Relaxed structures from a DFT study of Ti at the coincidence interface of Rh(111) with N-terminated TiN(111)

They can include metastable forms and reference structures, such as a clean host or a free molecule. Learned potentials proposed many of the starting structures, and made any amorphous part.

A periodic cell (N52Rh95Ti40), relaxed in r2SCAN with the first 42 atoms held:
187
Lattice="10.7495 0 0 -5.3747 9.3093 0 -5.3747 3.1031 21.6533" pbc="T T T"
Ti 5.374 3.112 17.783
Ti -2.484 3.81 17.783
Ti 0.38 4.551 17.793
Ti 3.301 5.223 17.793
Ti -4.519 5.936 17.786
Ti -1.626 6.723 17.834
Ti 1.259 7.416 17.793
Ti -6.606 8.067 17.834
Ti -0.823 9.596 17.786
Ti -8.7 10.267 17.783
Ti -5.842 10.967 17.786
Ti -2.952 11.709 17.834
Ti -3.728 8.833 17.927
N 0.761 2.892 18.72
N 3.7 3.566 18.724
N -1.254 5.034 18.724
N 1.647 5.73 18.673
N -6.202 6.382 18.72
N -0.368 7.916 18.72
N 2.494 8.59 18.724
N -3.282 7.118 18.843
N -5.437 9.304 18.843
N -2.466 10.077 18.843
N -4.146 4.289 18.853
N 0.416 10.743 18.853
N -7.455 11.467 18.853
Rh -2.357 3.338 20.601
Rh 0.396 3.372 20.629
Rh 3.08 3.438 20.626
Rh -5.03 3.458 20.601
Rh -1.055 5.634 20.626
Rh -6.436 5.826 20.629
Rh -3.788 5.757 20.551
Rh -2.447 7.959 20.623
Rh 0.23 7.992 20.629
Rh -7.835 8.117 20.626
Rh -5.126 8.16 20.623
Rh -1.035 10.319 20.551
Rh -9.172 10.393 20.601
Rh -6.362 10.422 20.551
Rh -3.612 10.38 20.623
Rh 1.647 5.73 20.652
Rh 2.97 1.827 1.135
Rh 0.289 1.859 1.136
Rh 1.608 4.163 1.134
Rh -2.398 6.534 1.135
Rh 0.306 6.547 1.133
Rh 3.022 6.481 1.133
Rh 5.676 6.49 1.135
Rh -1.029 8.841 1.136
Rh 4.363 8.829 1.135
Rh 5.682 1.847 1.16
Rh 8.367 1.857 1.16
Rh 4.316 4.142 1.156
Rh -1.064 4.211 1.156
Rh 7.014 4.176 1.16
Rh -3.729 8.834 1.165
Rh 1.685 8.837 1.156
Rh -1.048 1.075 3.316
Rh 1.643 1.072 3.334
Rh 4.334 1.081 3.315
Rh 7.021 1.071 3.344
Rh -2.381 3.408 3.344
Rh 0.305 3.403 3.331
Rh 2.981 3.401 3.345
Rh 5.671 3.405 3.344
Rh -3.726 5.728 3.316
Rh -1.041 5.739 3.344
Rh 1.646 5.732 3.333
Rh 4.333 5.735 3.331
Rh -5.068 8.059 3.334
Rh -2.388 8.062 3.335
Rh 0.299 8.055 3.33
Rh 2.995 8.053 3.344
Rh -1.046 2.616 5.526
Rh 1.639 2.612 5.537
Rh 4.334 2.621 5.537
Rh 7.019 2.627 5.543
Rh 0.292 4.95 5.527
Rh -2.394 4.955 5.537
Rh 2.997 4.95 5.527
Rh 5.688 4.957 5.526
Rh -1.053 7.295 5.536
Rh 1.646 7.293 5.527
Rh 4.348 7.285 5.537
Rh 0.293 9.619 5.526
Rh 2.993 9.617 5.538
Rh -3.729 7.293 5.551
Rh -5.065 9.603 5.551
Rh -2.397 9.606 5.551
Rh 0.322 1.813 7.728
Rh 8.364 1.808 7.734
Rh 2.978 1.857 7.726
Rh 5.635 1.875 7.733
Rh -3.692 4.204 7.733
Rh -1.02 4.155 7.713
Rh 1.649 4.179 7.706
Rh 4.343 4.215 7.713
Rh -5.049 6.546 7.729
Rh -2.378 6.514 7.728
Rh 0.296 6.505 7.707
Rh 2.987 6.514 7.706
Rh -1.088 8.835 7.727
Rh 1.61 8.828 7.714
Rh 4.334 8.825 7.727
Ti -3.73 8.835 7.818
Rh -2.33 3.301 9.89
Rh 0.375 3.35 9.892
Rh 3.059 3.474 9.89
Rh 5.736 3.506 9.889
Rh -1.016 5.635 9.891
Rh 1.645 5.731 9.859
Rh 4.341 5.824 9.892
Rh -2.41 8.007 9.918
Rh 0.217 8.02 9.893
Rh -5.109 8.108 9.918
Rh 2.891 8.085 9.891
Rh -3.672 10.392 9.918
Rh 1.524 10.39 9.892
Rh -3.668 5.713 9.961
Rh -6.465 10.344 9.958
Rh -1.059 10.448 9.954
N -2.02 2.158 11.679
N -4.176 4.341 11.679
N -3.321 7.175 11.669
N -5.369 9.31 11.671
N -2.495 10.016 11.67
N 0.387 10.694 11.68
N 0.797 2.867 11.798
N 3.663 3.542 11.799
N -1.256 5.079 11.8
N 1.647 5.731 11.845
N 4.55 6.428 11.799
N -0.408 7.898 11.799
N 2.533 8.572 11.801
Ti 7.022 2.628 12.596
Ti 4.117 1.862 12.728
Ti -0.85 3.394 12.686
Ti 2.033 4.043 12.724
Ti 4.919 4.738 12.685
Ti -2.938 5.524 12.73
Ti -0.008 6.24 12.725
Ti 2.913 6.91 12.726
Ti -4.97 7.65 12.748
Ti -2.083 8.351 12.748
Ti 0.87 9.063 12.686
Ti -6.99 9.805 12.73
Ti -4.133 10.5 12.747
N 5.375 3.101 14.022
N -2.496 3.817 14.021
N 2.061 10.275 14.022
N 2.47 2.376 14.067
N 0.401 4.536 14.085
N 3.303 5.249 14.085
N -4.55 5.977 14.056
N -1.67 6.694 14.067
N 1.235 7.405 14.085
N -6.609 8.121 14.068
N -3.728 8.833 14.064
N -0.843 9.551 14.056
N -5.791 10.973 14.057
Ti -4.147 4.282 15.232
Ti 0.423 10.746 15.232
Ti -7.461 11.473 15.232
Ti 0.798 2.85 15.265
Ti 3.718 3.553 15.257
Ti -1.274 5.026 15.258
Ti 1.646 5.73 15.26
Ti -6.185 6.435 15.264
Ti -3.31 7.179 15.291
Ti -0.423 7.906 15.264
Ti 2.497 8.613 15.257
Ti -5.37 9.298 15.291
Ti -2.505 10.023 15.291
N 2.058 4.055 16.434
N -0.01 6.212 16.434
N 2.892 6.925 16.434
N -3.728 2.627 16.459
N -0.847 3.34 16.453
N 4.963 4.766 16.453
N -2.907 5.483 16.466
N -4.961 7.644 16.5
N -2.081 8.36 16.5
N 0.823 9.084 16.453
N -7.041 9.797 16.465
N -4.143 10.496 16.5
N -1.238 11.22 16.466

A periodic cell (N52Rh95Ti40), relaxed in r2SCAN with the first 42 atoms held:
187
Lattice="10.7495 0 0 -5.3747 9.3093 0 -5.3747 3.1031 21.6533" pbc="T T T"
Ti 5.374 3.112 17.783
Ti -2.484 3.81 17.783
Ti 0.38 4.551 17.793
Ti 3.301 5.223 17.793
Ti -4.519 5.936 17.786
Ti -1.626 6.723 17.834
Ti 1.259 7.416 17.793
Ti -6.606 8.067 17.834
Ti -0.823 9.596 17.786
Ti -8.7 10.267 17.783
Ti -5.842 10.967 17.786
Ti -2.952 11.709 17.834
Ti -3.728 8.833 17.927
N 0.761 2.892 18.72
N 3.7 3.566 18.724
N -1.254 5.034 18.724
N 1.647 5.73 18.673
N -6.202 6.382 18.72
N -0.368 7.916 18.72
N 2.494 8.59 18.724
N -3.282 7.118 18.843
N -5.437 9.304 18.843
N -2.466 10.077 18.843
N -4.146 4.289 18.853
N 0.416 10.743 18.853
N -7.455 11.467 18.853
Rh -2.357 3.338 20.601
Rh 0.396 3.372 20.629
Rh 3.08 3.438 20.626
Rh -5.03 3.458 20.601
Rh -1.055 5.634 20.626
Rh -6.436 5.826 20.629
Rh -3.788 5.757 20.551
Rh -2.447 7.959 20.623
Rh 0.23 7.992 20.629
Rh -7.835 8.117 20.626
Rh -5.126 8.16 20.623
Rh -1.035 10.319 20.551
Rh -9.172 10.393 20.601
Rh -6.362 10.422 20.551
Rh -3.612 10.38 20.623
Rh 1.647 5.73 20.652
Rh 2.971 1.823 1.136
Rh 0.285 1.855 1.138
Rh 1.606 4.158 1.131
Rh -2.403 6.526 1.149
Rh 0.303 6.543 1.132
Rh 3.02 6.478 1.132
Rh 5.674 6.485 1.135
Rh -1.031 8.838 1.138
Rh 4.36 8.828 1.137
Rh 5.681 1.842 1.158
Rh 8.364 1.854 1.159
Rh 4.315 4.136 1.155
Rh -1.068 4.206 1.156
Rh 7.012 4.171 1.158
Rh -3.731 8.83 1.158
Rh 1.683 8.836 1.155
Rh -1.045 1.063 3.335
Rh 1.638 1.069 3.325
Rh 4.325 1.073 3.333
Rh 7.017 1.064 3.346
Rh -2.386 3.4 3.344
Rh 0.302 3.398 3.325
Rh 2.978 3.398 3.345
Rh 5.666 3.396 3.34
Rh -3.73 5.729 3.334
Rh -1.04 5.73 3.343
Rh 1.642 5.726 3.327
Rh 4.324 5.726 3.324
Rh -5.077 8.05 3.326
Rh 0.299 8.049 3.328
Rh 2.988 8.044 3.342
Rh -2.388 8.056 3.33
Rh -1.052 2.612 5.527
Rh 1.636 2.612 5.528
Rh 4.325 2.619 5.542
Rh 7.01 2.621 5.538
Rh -2.397 4.943 5.543
Rh 0.282 4.947 5.505
Rh 2.989 4.94 5.524
Rh 5.689 4.953 5.5
Rh -3.734 7.272 5.539
Rh -1.05 7.277 5.532
Rh 1.638 7.274 5.526
Rh 4.333 7.267 5.534
Rh -5.077 9.597 5.537
Rh -2.394 9.587 5.515
Rh 0.288 9.61 5.53
Rh 2.981 9.604 5.542
Rh 0.306 1.816 7.722
Rh 8.348 1.802 7.74
Rh 2.978 1.865 7.74
Rh 5.631 1.864 7.733
Rh -1.025 4.137 7.713
Rh 1.648 4.166 7.706
Rh 4.308 4.188 7.748
Rh 7.039 4.184 7.732
Rh -2.383 6.485 7.736
Rh 0.291 6.481 7.709
Rh 2.971 6.495 7.709
Rh 5.681 6.51 7.728
Rh -3.737 8.824 7.704
Rh -1.086 8.827 7.731
Rh 1.59 8.813 7.717
Rh 4.312 8.81 7.73
Rh -2.348 3.282 9.916
Rh 0.375 3.331 9.867
Ti 3.052 3.453 9.949
Rh 5.71 3.483 9.874
Rh -1.028 5.62 9.885
Rh 1.658 5.698 9.869
Rh 4.328 5.815 9.882
Rh -2.444 7.998 9.917
Rh 0.2 8.002 9.893
Rh -5.108 8.108 9.925
Rh 2.882 8.076 9.888
Rh -3.685 10.371 9.904
Rh 1.506 10.373 9.906
Rh -3.682 5.675 9.974
Rh -6.472 10.338 9.959
Rh -1.081 10.473 9.967
N -2.009 2.164 11.676
N -4.173 4.35 11.669
N -3.307 7.181 11.669
N -5.367 9.314 11.664
N -2.488 10.04 11.663
N 0.389 10.704 11.687
N 0.846 2.902 11.786
N 3.635 3.558 11.822
N -1.245 5.081 11.797
N 4.549 6.432 11.789
N -0.402 7.903 11.794
N 2.537 8.573 11.795
N 1.658 5.711 11.858
Ti 7.033 2.637 12.595
Ti 4.127 1.87 12.735
Ti -0.827 3.397 12.678
Ti 4.929 4.756 12.682
Ti -2.927 5.532 12.736
Ti 0.001 6.243 12.719
Ti 2.912 6.911 12.723
Ti -4.966 7.659 12.737
Ti -2.077 8.356 12.734
Ti 0.877 9.068 12.685
Ti -6.984 9.809 12.732
Ti -4.125 10.512 12.733
Ti 2.027 4.055 12.83
N 5.379 3.108 14.024
N -2.49 3.82 14.015
N -4.548 5.977 14.049
N 2.065 10.28 14.019
N 2.475 2.374 14.079
N 0.397 4.542 14.096
N 3.311 5.258 14.095
N -1.665 6.699 14.065
N 1.239 7.41 14.085
N -6.606 8.126 14.066
N -3.725 8.837 14.058
N -0.84 9.557 14.054
N -5.783 10.98 14.051
Ti -4.14 4.285 15.231
Ti 0.429 10.749 15.233
Ti -7.458 11.476 15.228
Ti 0.797 2.844 15.277
Ti 3.728 3.557 15.271
Ti -1.264 5.024 15.254
Ti 1.648 5.743 15.274
Ti -6.185 6.437 15.258
Ti -3.311 7.181 15.288
Ti -0.427 7.911 15.259
Ti 2.5 8.619 15.255
Ti -5.368 9.3 15.287
Ti -2.504 10.03 15.288
N 2.06 4.058 16.439
N -0.01 6.217 16.437
N 2.894 6.93 16.438
N -3.725 2.63 16.459
N -0.847 3.341 16.455
N 4.968 4.769 16.454
N -2.907 5.487 16.463
N -4.957 7.648 16.499
N -2.08 8.359 16.497
N 0.825 9.086 16.451
N -7.038 9.799 16.464
N -4.141 10.494 16.503
N -1.235 11.22 16.468

A periodic cell (N52Rh95Ti40), relaxed in r2SCAN with the first 42 atoms held:
187
Lattice="10.7495 0 0 -5.3747 9.3093 0 -5.3747 3.1031 21.6533" pbc="T T T"
Ti 5.374 3.112 17.783
Ti -2.484 3.81 17.783
Ti 0.38 4.551 17.793
Ti 3.301 5.223 17.793
Ti -4.519 5.936 17.786
Ti -1.626 6.723 17.834
Ti 1.259 7.416 17.793
Ti -6.606 8.067 17.834
Ti -0.823 9.596 17.786
Ti -8.7 10.267 17.783
Ti -5.842 10.967 17.786
Ti -2.952 11.709 17.834
Ti -3.728 8.833 17.927
N 0.761 2.892 18.72
N 3.7 3.566 18.724
N -1.254 5.034 18.724
N 1.647 5.73 18.673
N -6.202 6.382 18.72
N -0.368 7.916 18.72
N 2.494 8.59 18.724
N -3.282 7.118 18.843
N -5.437 9.304 18.843
N -2.466 10.077 18.843
N -4.146 4.289 18.853
N 0.416 10.743 18.853
N -7.455 11.467 18.853
Rh -2.357 3.338 20.601
Rh 0.396 3.372 20.629
Rh 3.08 3.438 20.626
Rh -5.03 3.458 20.601
Rh -1.055 5.634 20.626
Rh -6.436 5.826 20.629
Rh -3.788 5.757 20.551
Rh -2.447 7.959 20.623
Rh 0.23 7.992 20.629
Rh -7.835 8.117 20.626
Rh -5.126 8.16 20.623
Rh -1.035 10.319 20.551
Rh -9.172 10.393 20.601
Rh -6.362 10.422 20.551
Rh -3.612 10.38 20.623
Rh 1.647 5.73 20.652
Rh 2.978 1.833 1.134
Rh 0.292 1.865 1.138
Rh 1.615 4.17 1.134
Rh -2.397 6.54 1.134
Rh 3.027 6.489 1.133
Rh 5.681 6.495 1.138
Rh 0.311 6.556 1.13
Rh -1.024 8.85 1.144
Rh 4.366 8.835 1.138
Rh 5.685 1.855 1.156
Rh 8.371 1.864 1.158
Rh 4.322 4.148 1.156
Rh -1.061 4.216 1.153
Rh 7.015 4.182 1.159
Rh -3.725 8.838 1.156
Rh 1.69 8.846 1.154
Rh -1.036 1.084 3.333
Rh 1.641 1.093 3.307
Rh 4.335 1.089 3.336
Rh 7.034 1.089 3.327
Rh -2.375 3.42 3.342
Rh 0.31 3.419 3.326
Rh 2.988 3.415 3.343
Rh 5.679 3.417 3.348
Rh -1.031 5.74 3.318
Rh 1.65 5.746 3.333
Rh 4.337 5.747 3.331
Rh -3.715 5.75 3.338
Rh -5.061 8.072 3.331
Rh -2.374 8.075 3.331
Rh 0.307 8.069 3.333
Rh 2.997 8.066 3.345
Rh -1.038 2.639 5.53
Rh 1.65 2.636 5.528
Rh 4.345 2.638 5.541
Rh 7.03 2.642 5.536
Rh -2.376 4.975 5.536
Rh 0.303 4.97 5.519
Rh 3.001 4.97 5.528
Rh 5.7 4.971 5.531
Rh -3.709 7.308 5.542
Rh -1.033 7.312 5.54
Rh 1.649 7.311 5.527
Rh 4.351 7.304 5.536
Rh -5.059 9.629 5.533
Rh -2.369 9.625 5.54
Rh 0.299 9.63 5.54
Rh 2.997 9.634 5.539
Rh 0.331 1.846 7.723
Rh 8.363 1.835 7.736
Rh 3.01 1.88 7.72
Rh 5.656 1.898 7.735
Rh -3.68 4.23 7.741
Rh -1.006 4.18 7.71
Rh 1.665 4.208 7.706
Rh 4.362 4.238 7.713
Rh -2.343 6.543 7.726
Rh 0.311 6.531 7.704
Rh 2.993 6.538 7.707
Rh -5.038 6.559 7.729
Rh 4.337 8.847 7.729
Rh -3.692 8.86 7.702
Rh 1.608 8.856 7.714
Ti -1.03 8.873 7.786
Rh -2.327 3.338 9.886
Rh 0.387 3.369 9.886
Rh 3.076 3.493 9.884
Rh 5.756 3.554 9.912
Rh -1.008 5.669 9.889
Rh 1.667 5.748 9.864
Rh 4.36 5.853 9.886
Rh 0.246 8.039 9.894
Rh -2.406 8.064 9.865
Rh 2.914 8.11 9.886
Rh -5.089 8.155 9.92
Rh -3.658 10.406 9.911
Rh 1.527 10.421 9.905
Rh -1.057 10.476 9.931
Rh -3.654 5.786 9.981
Rh -6.468 10.376 9.953
N -2.025 2.147 11.677
N -4.183 4.32 11.704
N -3.328 7.139 11.706
N -5.379 9.29 11.677
N -2.501 10.011 11.662
N 0.382 10.687 11.69
N 0.797 2.863 11.789
N 3.66 3.529 11.801
N -1.262 5.069 11.793
N 1.639 5.726 11.844
N 4.538 6.411 11.804
N -0.431 7.896 11.787
N 2.524 8.564 11.8
Ti 7.017 2.613 12.6
Ti 4.11 1.852 12.747
Ti -0.852 3.384 12.682
Ti 2.029 4.038 12.722
Ti 4.91 4.722 12.693
Ti -2.946 5.505 12.743
Ti -0.021 6.234 12.716
Ti 2.904 6.905 12.728
Ti -4.978 7.632 12.738
Ti -2.098 8.335 12.741
Ti 0.857 9.052 12.686
Ti -6.993 9.795 12.729
Ti -4.136 10.494 12.732
N 5.369 3.09 14.028
N -2.497 3.805 14.027
N 2.057 10.265 14.025
N 2.465 2.368 14.066
N 0.397 4.529 14.082
N 3.297 5.24 14.087
N -4.556 5.966 14.067
N -1.674 6.685 14.07
N 1.228 7.399 14.082
N -6.616 8.112 14.071
N -3.735 8.825 14.063
N -0.849 9.54 14.057
N -5.795 10.966 14.053
Ti -4.152 4.27 15.237
Ti 0.418 10.739 15.234
Ti -7.462 11.465 15.234
Ti 0.797 2.841 15.26
Ti 3.712 3.547 15.261
Ti -1.275 5.018 15.259
Ti 1.641 5.723 15.258
Ti -6.19 6.429 15.266
Ti -3.314 7.171 15.295
Ti -0.428 7.901 15.261
Ti 2.491 8.608 15.261
Ti -5.373 9.291 15.288
Ti -2.509 10.016 15.291
N 2.054 4.051 16.435
N -0.013 6.206 16.434
N 2.889 6.92 16.435
N -3.73 2.622 16.462
N -0.849 3.335 16.452
N 4.959 4.762 16.454
N -2.909 5.478 16.467
N -4.964 7.64 16.5
N -2.085 8.355 16.5
N 0.821 9.079 16.454
N -7.043 9.792 16.466
N -4.145 10.491 16.499
N -1.242 11.215 16.466

A slab (N52Rh96Ti40), relaxed in r2SCAN with the first 42 atoms held:
188
Lattice="10.7495 0 0 -5.3747 9.3093 0 0 0 32.72" pbc="T T F"
Ti 4.55 0.288 12.48
Ti 7.422 0.958 12.477
Ti -0.469 1.658 12.48
Ti 2.421 2.4 12.529
Ti 5.373 3.112 12.477
Ti 8.263 3.81 12.477
Ti 0.378 4.551 12.488
Ti 3.299 5.223 12.488
Ti 6.228 5.936 12.48
Ti -1.627 6.724 12.529
Ti 1.257 7.416 12.488
Ti 4.141 8.067 12.529
Ti -3.73 8.833 12.622
N 0.759 2.892 13.415
N 3.698 3.566 13.418
N -1.256 5.034 13.418
N 1.645 5.73 13.367
N 4.545 6.382 13.415
N -0.37 7.916 13.415
N 2.493 8.59 13.418
N 2.907 0.768 13.537
N 5.789 1.435 13.547
N 8.667 2.158 13.547
N 6.601 4.289 13.547
N -3.284 7.118 13.537
N 5.31 9.304 13.537
Rh 4.339 1.011 15.246
Rh 9.76 1.114 15.246
Rh 6.96 5.757 15.246
Rh 1.761 1.071 15.317
Rh 6.95 1.084 15.296
Rh 8.39 3.339 15.296
Rh 0.394 3.373 15.324
Rh 3.078 3.438 15.32
Rh 5.717 3.459 15.296
Rh -1.057 5.635 15.32
Rh 1.645 5.73 15.347
Rh 4.311 5.826 15.324
Rh -2.448 7.959 15.317
Rh 0.228 7.992 15.324
Rh 2.913 8.118 15.32
Rh 5.621 8.16 15.317
Ti 6.199 5.978 5.447
N 6.575 4.442 6.394
N 4.681 6.411 6.402
N -3.416 7.069 6.406
N 2.882 0.686 6.491
N 5.79 1.452 6.475
N 8.652 2.167 6.478
N 0.819 2.863 6.481
N 3.728 3.59 6.535
N -1.266 5.027 6.535
N 1.676 5.745 6.478
N -0.445 7.883 6.478
N 2.488 8.575 6.477
N 5.372 9.29 6.545
Ti 9.068 0.5 7.28
Ti 1.243 1.212 7.299
Ti 4.126 1.876 7.283
Ti 7.018 2.621 7.295
Ti -0.825 3.333 7.282
Ti 2.041 4.058 7.282
Ti 0.019 6.223 7.274
Ti 2.887 6.931 7.293
Ti -2.064 8.355 7.308
Ti 0.824 9.072 7.255
Ti 4.864 4.685 7.512
Ti -2.785 5.461 7.525
Ti 5.754 7.764 7.534
N 7.435 0.959 8.737
N 1.234 7.399 8.743
N 4.53 0.239 8.753
N -0.426 1.681 8.787
N 2.46 2.373 8.787
N 5.378 3.104 8.752
N 8.246 3.821 8.753
N 0.422 4.533 8.776
N 3.311 5.269 8.758
N -1.668 6.702 8.764
N 4.128 8.107 8.769
N -3.722 8.821 8.783
N 6.2 5.975 8.858
Ti 5.762 1.441 9.921
Ti 8.665 2.196 9.926
Ti 0.807 2.868 9.934
Ti 1.676 5.715 9.912
Ti -0.404 7.859 9.918
Ti 2.509 8.635 9.922
Ti 10.738 0.015 9.999
Ti 2.852 0.695 9.966
Ti 3.708 3.541 9.964
Ti 6.599 4.303 9.987
Ti -1.251 5.019 9.972
Ti 4.561 6.432 9.992
Ti -3.322 7.158 10.023
N 2.048 4.054 11.128
N 0.003 6.219 11.124
N 2.884 6.93 11.118
N 0.819 9.081 11.127
N 9.071 0.488 11.161
N 1.233 1.193 11.192
N 4.131 1.9 11.163
N 7.018 2.617 11.156
N -0.836 3.332 11.153
N 4.951 4.765 11.162
N -2.891 5.482 11.179
N 5.784 7.656 11.202
N -2.074 8.36 11.18
Rh 0.303 0.334 17.485
Rh 3.019 0.279 17.484
Rh 5.674 0.286 17.488
Rh 8.347 0.322 17.489
Rh -1.031 2.63 17.487
Rh 1.681 2.631 17.504
Rh 4.36 2.629 17.488
Rh 7.019 2.627 17.512
Rh -2.398 4.927 17.487
Rh 0.307 4.947 17.509
Rh 2.99 4.962 17.509
Rh 5.664 4.963 17.488
Rh -1.057 7.246 17.505
Rh -3.761 7.265 17.486
Rh 1.635 7.28 17.508
Rh 4.31 7.311 17.504
Rh 0.301 1.845 19.678
Rh 2.989 1.845 19.688
Rh 5.674 1.849 19.68
Rh 8.363 1.85 19.68
Rh -1.047 4.176 19.684
Rh 1.644 4.173 19.695
Rh 4.333 4.176 19.684
Rh 7.018 4.178 19.68
Rh -2.392 6.505 19.689
Rh 0.296 6.506 19.695
Rh 2.99 6.507 19.695
Rh 5.678 6.508 19.678
Rh -3.731 8.831 19.681
Rh -1.049 8.833 19.679
Rh 1.643 8.834 19.684
Rh 4.334 8.835 19.689
Rh 1.644 1.074 21.892
Rh 4.334 1.071 21.89
Rh 7.021 1.075 21.893
Rh 9.707 1.077 21.89
Rh 0.299 3.404 21.889
Rh 2.989 3.399 21.892
Rh 5.676 3.398 21.893
Rh 8.361 3.401 21.893
Rh -1.045 5.728 21.892
Rh 1.644 5.728 21.892
Rh 4.33 5.725 21.889
Rh 7.016 5.727 21.889
Rh -2.386 8.055 21.892
Rh 0.304 8.055 21.889
Rh 2.988 8.057 21.892
Rh 5.674 8.055 21.892
Rh 0.299 0.298 24.071
Rh 2.986 0.296 24.07
Rh 5.674 0.296 24.071
Rh 8.363 0.298 24.072
Rh -1.045 2.626 24.07
Rh 1.641 2.624 24.069
Rh 4.329 2.621 24.071
Rh 7.017 2.625 24.072
Rh 2.985 4.95 24.074
Rh -2.392 4.954 24.071
Rh 0.297 4.953 24.075
Rh 5.671 4.952 24.07
Rh -3.734 7.279 24.07
Rh -1.045 7.28 24.07
Rh 1.644 7.28 24.075
Rh 4.33 7.279 24.07
Rh 0.301 1.849 26.223
Rh 2.99 1.848 26.223
Rh 5.677 1.849 26.225
Rh 8.362 1.849 26.225
Rh -1.043 4.175 26.225
Rh 1.645 4.175 26.224
Rh 4.333 4.175 26.225
Rh 7.02 4.175 26.225
Rh -2.387 6.502 26.224
Rh 0.301 6.503 26.224
Rh 2.99 6.503 26.224
Rh 5.676 6.503 26.223
Rh -3.73 8.831 26.223
Rh -1.042 8.831 26.223
Rh 1.645 8.832 26.225
Rh 4.332 8.832 26.224
